Relaxed structures from a DFT study of Si substituting for Sc at the Σ5 (210)[001] symmetric tilt grain boundary in L12 Al3Sc

They can include metastable forms and reference structures, such as a clean host or a free molecule. Learned potentials proposed many of the starting structures, and made any amorphous part.

A slab (Al126Sc41Si), relaxed in r2SCAN with the first 24 atoms held:
168
Lattice="12.2598 0 0 0 9.1379 0 0 0 38.92" pbc="T T F"
Al 0.001 6.84 17.536
Al 4.088 6.84 17.536
Al 8.174 6.84 17.536
Al 2.044 8.568 18.208
Al 6.131 8.568 18.208
Al 10.217 8.568 18.208
Sc 0.001 3.914 18.576
Sc 4.088 3.914 18.576
Sc 8.174 3.914 18.576
Al 2.044 6.105 19.265
Al 6.131 6.105 19.265
Al 10.217 6.105 19.265
Al 2.044 1.536 19.653
Al 6.131 1.536 19.653
Al 10.217 1.536 19.653
Sc 0.001 8.483 20.342
Sc 4.088 8.483 20.342
Sc 8.174 8.483 20.342
Al 2.044 3.999 20.71
Al 6.131 3.999 20.71
Al 10.217 3.999 20.71
Al 0.001 2.271 21.382
Al 4.088 2.271 21.382
Al 8.174 2.271 21.382
Al 2.038 7.723 6.491
Al 6.125 7.722 6.491
Al 10.211 7.722 6.491
Sc 4.083 0.466 7.272
Sc 8.169 0.466 7.272
Sc 12.256 0.466 7.272
Al 2.037 5.135 7.479
Al 6.124 5.135 7.479
Al 10.211 5.136 7.479
Al 4.082 6.813 8.111
Al 8.169 6.813 8.111
Al 12.256 6.813 8.111
Al 2.041 2.312 8.267
Al 6.128 2.312 8.267
Al 10.214 2.312 8.267
Al 2.04 8.66 9.119
Al 6.127 8.66 9.119
Al 10.213 8.66 9.119
Sc 4.083 4.132 9.238
Sc 8.17 4.132 9.238
Sc 12.256 4.132 9.238
Al 4.084 1.381 10.037
Al 8.17 1.381 10.037
Al 12.257 1.381 10.036
Al 2.039 5.968 10.127
Al 6.126 5.968 10.127
Al 10.213 5.968 10.127
Al 2.04 3.201 11.014
Al 6.127 3.201 11.014
Al 10.214 3.201 11.014
Sc 4.083 7.791 11.017
Sc 8.17 7.791 11.017
Sc 12.256 7.791 11.017
Al 2.041 0.479 11.905
Al 6.127 0.479 11.905
Al 10.214 0.479 11.905
Al 4.083 5.048 11.951
Al 8.17 5.048 11.951
Al 12.257 5.048 11.951
Sc 4.084 2.301 12.838
Sc 8.171 2.301 12.838
Sc 12.257 2.301 12.838
Al 2.041 6.868 12.858
Al 6.128 6.868 12.859
Al 10.214 6.868 12.859
Al 2.041 4.13 13.798
Al 6.128 4.13 13.799
Al 10.214 4.13 13.799
Al 4.084 8.697 13.765
Al 8.171 8.697 13.765
Al 12.257 8.697 13.765
Al 2.04 1.371 14.644
Al 6.127 1.371 14.644
Al 10.214 1.371 14.644
Sc 4.084 5.966 14.721
Sc 8.171 5.966 14.72
Sc 12.258 5.966 14.721
Al -0.001 3.232 15.618
Al 4.086 3.233 15.619
Al 8.172 3.233 15.619
Al 2.041 7.782 15.585
Al 6.128 7.782 15.585
Al 10.214 7.782 15.586
Sc 0 0.468 16.506
Sc 4.086 0.467 16.505
Sc 8.173 0.468 16.506
Al 2.043 5.037 16.596
Al 6.129 5.037 16.596
Al 10.215 5.037 16.597
Al 2.044 2.37 17.192
Al 6.13 2.37 17.192
Al 10.217 2.37 17.191
Al 2.045 6.94 21.724
Al 6.131 6.939 21.727
Al 10.213 6.94 21.725
Al 2.045 0.469 22.322
Al 6.13 0.467 22.325
Al 10.212 0.47 22.322
Sc 0.001 5.04 22.412
Sc 4.091 5.036 22.412
Sc 8.168 5.037 22.408
Al 2.044 3.21 23.326
Al 6.127 3.21 23.336
Al 10.211 3.213 23.328
Al 4.088 7.8 23.303
Al 8.172 7.801 23.303
Al 12.256 7.808 23.294
Sc 4.088 1.392 24.202
Sc 8.168 1.396 24.206
Sc 12.257 1.4 24.202
Al 2.046 5.94 24.269
Al 6.129 5.939 24.281
Al 10.21 5.939 24.268
Al 0.001 4.135 25.145
Al 8.17 4.129 25.147
Al 2.047 8.696 25.119
Al 6.129 8.692 25.133
Al 10.209 8.697 25.121
Al 4.08 4.123 25.161
Al 2.054 2.294 26.052
Al 6.118 2.284 26.074
Al 10.207 2.296 26.054
Sc 0.001 6.881 26.057
Sc 4.081 6.861 26.085
Sc 8.173 6.862 26.098
Al 12.257 0.473 26.95
Al 4.09 0.463 26.982
Al 8.159 0.468 26.97
Al 2.033 5.04 27.015
Al 6.122 5.038 27.016
Al 10.23 5.042 26.999
Sc 4.084 3.211 27.928
Sc 8.166 3.214 27.877
Sc 12.253 3.187 27.855
Al 2.031 7.747 27.906
Al 6.12 7.758 27.928
Al 10.236 7.751 27.898
Al 2.044 1.379 28.742
Al 6.117 1.372 28.822
Al 10.21 1.407 28.834
Al 4.069 5.937 28.888
Al 8.193 5.921 28.888
Al 12.255 5.913 28.915
Sc 0.001 8.735 29.648
Al 2.004 4.074 29.736
Al 10.24 4.074 29.727
Sc 8.211 8.646 29.682
Sc 4.044 8.669 29.73
Al 6.132 4.073 29.793
Al 8.108 2.2 30.653
Al 1.957 6.809 30.671
Al 10.318 6.849 30.718
Al 6.133 6.862 30.672
Al 12.218 2.397 30.797
Al 4.106 2.196 30.86
Al 1.96 0.588 31.382
Al 6.167 0.506 31.453
Al 10.262 0.499 31.488
Sc 4.07 5.012 31.621
Sc 8.195 4.982 31.617
Si 11.054 4.838 32.103
Al 1.298 4.547 32.3
Al 6.171 3.082 32.41
Al 9.827 2.786 32.564
